Relaxed structures from a DFT study of gaseous BF2I; name: difluoroiodoborane

They can include metastable forms and fragments. An ion may have rearranged or come apart. Learned potentials proposed many of the starting structures.

The neutral form of BF2I (1 B, 2 F and 1 I atoms, singlet), relaxed in ωB97X-D3(BJ):
4
pbc="F F F"
B -0.126 -0.013 -0.148
F -0.508 -1.187 -0.603
F -0.607 1.075 -0.71
I 1.24 0.125 1.462

The cation of BF2I (1 B, 2 F and 1 I atoms, charge +1, doublet), relaxed in ωB97X-D3(BJ):
4
pbc="F F F"
B -0.192 -0.016 -0.221
F -0.489 -1.213 -0.578
F -0.59 1.12 -0.668
I 1.272 0.109 1.466

The anion of BF2I (1 B, 2 F and 1 I atoms, charge -1, doublet), relaxed in ωB97X-D3(BJ):
4
pbc="F F F"
B -0.499 -0.025 0.01
F -0.411 -1.181 -0.72
F -0.515 1.093 -0.783
I 1.425 0.113 1.493
